Relaxed crystal structures

Cu2GeSeS2 (Imm2), relaxed in r2SCAN:
{"group": "Imm2", "cell": {"a": 3.83, "b": 11.264, "c": 5.378}, "sites": [["Cu", "4d", 0, 0.323, 0], ["Ge", "2a", 0, 0, 0.057], ["Se", "2b", 0, 0.5, 0.2689], ["S", "4d", 0, 0.1684, 0.2734]]}

Cu2GeSeS2 (Cc), relaxed in r2SCAN:
{"group": "Cc", "cell": {"a": 6.534, "b": 11.393, "c": 6.586, "beta": 108.9}, "sites": [["Ge", "4a", 0.019, 0.0914, 0.019], ["Cu", "4a", -0.0287, 0.4161, -0.0117], ["Cu", "4a", 0.0095, 0.7402, -0.0115], ["Se", "4a", 0.3708, 0.413, 0.1249], ["S", "4a", 0.3783, 0.084, 0.1227], ["S", "4a", 0.3774, 0.7485, 0.1244]]}
